Relaxed point defects in K5Na24 (I-43m)

Each is one defect in a periodic cell, named by the atoms that it adds and removes. Nearby atoms may have rearranged, and its site needn't be the most stable one. Unless it was free, the lattice is the bulk crystal's, which may come from another functional.

Cu in place of one K atom (CuK9Na48), relaxed in r2SCAN:
58
Lattice="0 0 -13.6225 0 13.6225 0 13.6225 0 0" pbc="T T T"
K 0.131 0.129 -13.495
Na 8.561 5.064 -13.1
Na 5.067 8.558 -13.1
Na 12.187 3.811 -12.406
Na 3.813 12.186 -12.405
Na 9.296 1.353 -12.271
Na 1.357 9.29 -12.27
Na 5.544 1.921 -11.701
Na 1.922 5.535 -11.701
Na 11.822 7.229 -11.746
Na 7.232 11.82 -11.747
K 11.078 11.076 -11.112
Na 5.491 5.488 -10.68
Na 8.098 8.095 -10.677
Cu 3.446 3.439 -10.187
Na 12.185 1.216 -9.813
Na 1.217 12.183 -9.813
K 9.328 4.324 -9.299
K 4.326 9.327 -9.299
Na 13.158 4.89 -8.734
Na 4.888 13.161 -8.737
Na 8.561 0.523 -8.56
Na 0.524 8.56 -8.559
Na 1.922 1.922 -8.094
Na 5.489 2.943 -8.136
Na 2.944 5.486 -8.138
Na 10.743 8.117 -8.06
Na 8.117 10.743 -8.061
Na 11.805 11.804 -7.279
K 6.861 6.859 -6.764
Na 11.823 1.878 -6.395
Na 1.879 11.821 -6.395
Na 8.097 2.946 -5.529
Na 10.743 5.563 -5.506
Na 2.947 8.094 -5.529
Na 5.564 10.742 -5.506
Na 5.068 0.523 -5.065
Na 0.524 5.065 -5.064
Na 13.173 8.717 -4.907
Na 8.718 13.171 -4.908
Na 1.357 1.355 -4.337
K 4.327 4.325 -4.295
K 9.382 9.381 -4.242
Na 12.418 12.416 -3.849
Na 8.117 5.562 -2.88
Na 5.563 8.116 -2.88
K 11.078 2.512 -2.548
K 2.513 11.076 -2.547
Na 7.232 1.876 -1.803
Na 11.804 6.344 -1.819
Na 1.878 7.228 -1.803
Na 6.346 11.803 -1.82
Na 3.812 1.217 -1.438
Na 1.217 3.81 -1.44
Na 12.418 9.775 -1.207
Na 9.776 12.415 -1.208
Na 4.886 4.884 -0.459
Na 8.718 8.715 -0.452

Cu in place of one Na atom (CuK10Na47), relaxed in r2SCAN:
58
Lattice="0 0 -13.6225 0 13.6225 0 13.6225 0 0" pbc="T T T"
Na 8.669 4.998 -13.141
Na 4.999 8.669 -13.142
Na 9.703 1.29 -12.427
Na 1.291 9.702 -12.427
Na 12.342 3.914 -12.305
Na 3.916 12.34 -12.304
Na 6.247 1.851 -11.781
Na 1.852 6.245 -11.781
Na 11.806 7.329 -11.827
Na 7.33 11.805 -11.828
K 11.139 11.138 -11.215
K 2.448 2.446 -10.808
Na 8.062 8.061 -10.81
Na 5.462 5.461 -10.612
Na 12.289 1.237 -9.729
Na 1.239 12.287 -9.728
K 9.256 4.281 -9.351
K 4.283 9.254 -9.35
Na 8.585 0.478 -8.767
Na 0.48 8.583 -8.766
Na 13.051 4.933 -8.57
Na 4.935 13.049 -8.57
Na 10.696 8.093 -8.189
Na 8.095 10.694 -8.189
Na 5.439 2.827 -7.963
Na 2.829 5.436 -7.962
Na 11.777 11.776 -7.258
K 6.815 6.812 -6.781
Na 1.522 1.52 -6.678
Na 11.412 1.926 -6.444
Na 1.928 11.41 -6.443
Na 7.996 3.011 -5.464
Na 10.748 5.585 -5.539
Na 3.013 7.992 -5.464
Na 5.586 10.744 -5.539
Na 13.231 8.427 -5.076
Na 8.426 13.229 -5.076
Na 4.427 0.47 -4.8
Na 0.475 4.426 -4.8
K 9.476 9.474 -4.39
K 4.199 4.194 -4.168
Na 13.102 13.102 -4.129
Cu 1.642 1.639 -3.511
Na 8.145 5.604 -2.897
Na 5.607 8.143 -2.897
K 11.202 2.592 -2.572
K 2.594 11.203 -2.571
Na 7.294 1.883 -1.827
Na 11.835 6.401 -1.816
Na 1.885 7.292 -1.827
Na 6.403 11.833 -1.817
Na 12.464 9.886 -1.53
Na 9.887 12.462 -1.53
Na 3.78 1.303 -1.324
Na 1.305 3.778 -1.324
Na 8.767 8.765 -0.576
Na 4.989 4.987 -0.418
K 0.117 0.115 -0.126
